Relaxed surfaces of MnFe2P3 (Pnma)

Miller indices refer to the conventional cell with roughly a = 5.2 Å, b = 9.3 Å, c = 5.8 Å. A slab's termination, or an adsorbate's site, needn't be the most stable one. Unless it was free, the lattice is the bulk crystal's, which may come from another functional.

A (101) slab (32 Fe, 16 Mn and 48 P atoms), relaxed in r2SCAN:
96
Lattice="7.7134 0 0 0 9.409 0 0 0 28.8077" pbc="T T F"
P 6.634 2.352 7.069
P 6.464 5.445 7.179
P 6.464 8.669 7.179
P 2.014 2.352 7.58
P 2.162 5.411 7.568
P 2.162 8.702 7.568
Mn 4.329 2.352 7.69
Mn 0.406 7.057 7.671
Fe 0.349 0.773 7.847
Fe 0.349 3.931 7.847
Fe 4.321 5.549 7.976
Fe 4.321 8.565 7.976
Fe 2.57 0.807 9.325
Fe 2.57 3.897 9.325
Mn 2.572 7.057 9.328
Mn 6.446 2.352 9.399
Fe 6.491 5.494 9.444
Fe 6.491 8.62 9.444
P 4.86 7.057 9.545
P 4.789 0.743 9.553
P 4.789 3.962 9.553
P 0.357 0.752 10.067
P 0.357 3.952 10.067
P 0.334 7.057 10.079
P 2.286 2.352 10.985
P 2.278 5.467 11.017
P 2.278 8.647 11.017
P 5.486 2.352 11.589
P 5.542 5.463 11.557
P 5.542 8.651 11.557
Fe 3.86 0.8 11.692
Mn 0.018 2.352 11.681
Fe 3.86 3.905 11.692
Fe 0.048 5.513 11.739
Mn 3.871 7.057 11.678
Fe 0.048 8.6 11.739
Fe 6.035 0.798 13.225
Fe 6.035 3.906 13.225
Fe 2.214 5.494 13.246
Fe 2.214 8.62 13.246
Mn 2.189 2.352 13.27
Mn 6.054 7.057 13.272
P 0.532 0.752 13.405
P 0.532 3.953 13.405
P 0.596 7.057 13.384
P 3.809 0.756 13.92
P 3.809 3.948 13.92
P 3.791 7.057 13.939
P 5.74 2.352 14.869
P 5.722 5.461 14.888
P 5.722 8.653 14.888
P 1.221 2.352 15.423
P 1.286 5.456 15.402
P 1.286 8.657 15.402
Mn 3.476 2.352 15.536
Mn 7.341 7.057 15.537
Fe 7.317 0.789 15.561
Fe 7.317 3.915 15.561
Fe 3.496 5.503 15.583
Fe 3.496 8.611 15.583
Fe 1.77 0.809 17.069
Mn 5.66 2.352 17.129
Fe 1.77 3.896 17.069
Fe 5.67 5.504 17.116
Mn 1.799 7.057 17.127
Fe 5.67 8.609 17.116
P 4.045 7.057 17.219
P 3.989 0.758 17.25
P 3.989 3.946 17.25
P 7.253 0.762 17.791
P 7.253 3.942 17.791
P 7.245 7.057 17.822
P 1.483 2.352 18.728
P 1.46 5.457 18.741
P 1.46 8.657 18.741
P 4.671 2.352 19.262
P 4.742 5.447 19.255
P 4.742 8.666 19.255
Fe 3.04 0.789 19.363
Fe 3.04 3.915 19.363
Mn 3.084 7.057 19.409
Mn 6.958 2.352 19.48
Fe 6.961 5.512 19.483
Fe 6.961 8.601 19.483
Fe 5.21 0.844 20.832
Fe 5.21 3.86 20.832
Fe 1.469 5.478 20.961
Fe 1.469 8.636 20.961
Mn 1.411 2.352 21.136
Mn 5.202 7.057 21.118
P 7.369 0.707 21.239
P 7.369 3.998 21.239
P 7.517 7.057 21.228
P 3.066 0.741 21.629
P 3.066 3.964 21.629
P 2.897 7.057 21.739

A (010) slab (32 Fe, 16 Mn and 48 P atoms), relaxed in r2SCAN:
96
Lattice="7.7134 0 0 0.8158 7.7189 0 0 0 31.5924" pbc="T T F"
P 1.252 2.445 7.041
P 5.517 6.305 7.041
P 5.615 2.809 7.078
P 2.166 6.669 7.078
Fe 3.398 3.069 7.312
Fe 7.662 6.928 7.312
Fe 4.614 0.802 7.395
Fe 1.165 4.662 7.395
Mn 0.857 0.769 8.687
P 6.316 0.931 8.73
Mn 7.295 3.044 8.694
Mn 5.121 4.629 8.687
P 2.867 4.791 8.73
Mn 3.846 6.903 8.694
P 3.046 1.47 8.785
P 7.311 5.329 8.785
Fe 4.676 0.778 10.324
P 1.178 2.402 10.334
P 5.605 2.925 10.336
Fe 3.396 3.115 10.331
Fe 1.227 4.637 10.324
P 5.442 6.262 10.334
P 2.156 6.784 10.336
Fe 7.661 6.975 10.331
P 6.36 0.941 11.842
P 3.079 1.445 11.845
P 2.911 4.801 11.842
P 7.344 5.304 11.845
Fe 0.858 0.74 11.909
Fe 7.292 3.081 11.889
Fe 5.122 4.599 11.909
Fe 3.843 6.941 11.889
Mn 4.705 0.805 13.445
P 1.158 2.386 13.447
P 5.675 2.95 13.448
Mn 3.42 3.066 13.437
Mn 1.256 4.665 13.445
P 5.423 6.246 13.447
P 2.227 6.809 13.448
Mn 7.685 6.926 13.437
Fe 0.861 0.746 14.994
P 6.366 0.934 15.043
P 3.085 1.452 15.043
Fe 7.294 3.085 15.008
Fe 5.126 4.606 14.994
P 2.917 4.793 15.043
P 7.35 5.311 15.043
Fe 3.845 6.945 15.008
P 1.179 2.408 16.55
P 5.612 2.926 16.55
P 5.444 6.267 16.55
P 2.163 6.785 16.55
Fe 4.684 0.774 16.585
Fe 3.403 3.113 16.598
Fe 1.236 4.634 16.585
Fe 7.668 6.973 16.598
P 6.303 0.91 18.144
P 3.106 1.473 18.146
Mn 7.273 3.054 18.147
P 2.854 4.769 18.144
P 7.371 5.333 18.146
Mn 3.824 6.914 18.147
Mn 0.844 0.793 18.155
Mn 5.109 4.653 18.155
Fe 4.686 0.778 19.703
P 1.185 2.415 19.747
Fe 3.407 3.12 19.683
Fe 1.238 4.638 19.703
P 5.45 6.274 19.747
Fe 7.672 6.979 19.683
P 5.618 2.918 19.751
P 2.169 6.778 19.751
Fe 0.868 0.744 21.261
P 6.373 0.935 21.256
P 3.087 1.457 21.259
Fe 7.302 3.082 21.268
Fe 5.133 4.604 21.261
P 2.924 4.794 21.256
P 7.351 5.317 21.259
Fe 3.854 6.941 21.268
P 1.218 2.39 22.808
P 5.483 6.249 22.808
Mn 4.683 0.816 22.898
P 5.662 2.928 22.862
Mn 3.408 3.09 22.906
Mn 1.234 4.675 22.898
P 2.214 6.788 22.862
Mn 7.673 6.95 22.906
Fe 7.364 3.057 24.198
Fe 3.915 6.917 24.198
Fe 0.867 0.791 24.28
Fe 5.132 4.65 24.28
P 6.363 1.05 24.515
P 2.915 4.91 24.515
P 3.012 1.414 24.551
P 7.277 5.273 24.551

A (121) slab (32 Fe, 16 Mn and 48 P atoms, net moment 2.4 μB), relaxed in r2SCAN:
96
Lattice="7.7134 0 0 0.8158 12.1701 0 0 0 26.0009" pbc="T T F"
P 1.311 2.162 7.099
P 6.246 0.018 7.293
P 2.19 10.011 7.542
Fe 0.725 0.022 7.612
Mn 7.345 3.801 7.605
Fe 1.134 6.088 7.628
P 7.229 7.623 7.685
Mn 7.604 10.013 7.664
P 2.991 7.198 8.089
P 5.345 9.463 8.154
Fe 4.612 1.126 8.495
P 3.017 2.76 8.496
Fe 5.117 7.255 8.548
P 5.575 4.952 8.572
Fe 3.805 11.108 8.689
Fe 3.392 5.087 8.755
P 1.228 4.546 9.21
Mn 1.274 8.414 9.222
P 6.301 2.392 9.275
Mn 0.828 2.308 9.435
Fe 7.305 6.199 9.619
Fe 6.79 0.133 9.655
P 1.301 0.016 9.755
P 7.312 10.047 9.914
P 5.433 11.804 10.15
P 2.889 9.733 10.287
Fe 4.68 3.533 10.393
Fe 5.107 9.557 10.448
Mn 3.026 1.337 10.584
Mn 3.398 7.412 10.583
P 5.679 7.337 10.731
P 3.081 5.13 10.904
P 1.136 6.984 11.13
P 6.368 4.824 11.247
Fe 1.23 10.841 11.426
Fe 0.856 4.738 11.475
Fe 6.839 2.561 11.588
Fe 7.294 8.631 11.62
P 1.338 2.471 11.741
P 6.533 0.315 11.874
P 4.636 2.138 12.156
P 2.862 12.118 12.303
Mn 4.701 5.974 12.382
Mn 5.09 12.05 12.407
Fe 3.029 3.749 12.615
Fe 3.393 9.867 12.602
P 5.6 9.722 12.713
P 3.088 7.614 12.89
P 1.176 9.39 13.125
P 6.374 7.279 13.297
Fe 0.414 1.069 13.374
Fe 0.87 7.137 13.408
Mn 6.882 4.943 13.603
Mn 7.275 11.028 13.625
P 1.403 4.881 13.704
P 6.526 2.686 13.857
P 4.618 4.52 14.125
P 2.093 2.355 14.248
Fe 4.3 2.287 14.424
Fe 4.679 8.377 14.394
Fe 2.594 0.095 14.533
Fe 3.035 6.165 14.585
P 4.795 0.006 14.765
P 3.121 10.021 14.884
P 1.173 11.885 15.112
P 6.3 9.666 15.275
Mn 0.442 3.502 15.415
Mn 0.865 9.606 15.435
Fe 6.435 1.277 15.567
Fe 6.866 7.439 15.562
P 1.37 7.276 15.723
P 6.551 5.186 15.863
P 4.665 6.953 16.097
P 2.144 4.817 16.249
Fe 4.366 4.682 16.351
Fe 4.664 10.786 16.385
Mn 2.621 2.516 16.564
P 4.872 2.433 16.712
P 2.215 0.275 16.784
Mn 2.983 8.583 16.802
Fe 0.903 11.926 17.23
Fe 0.464 5.889 17.32
P 6.426 12.081 17.344
P 0.407 2.021 17.462
Fe 6.548 3.671 17.5
Fe 6.856 9.757 17.46
P 6.636 7.542 17.857
P 1.267 9.836 17.901
P 4.741 9.377 18.325
Mn 3.823 1.002 18.402
Fe 2.735 4.79 18.4
Mn 4.378 6.974 18.351
Fe 3.137 10.928 18.39
P 2.077 6.972 18.478
P 4.933 4.792 18.704
P 2.096 2.632 18.883
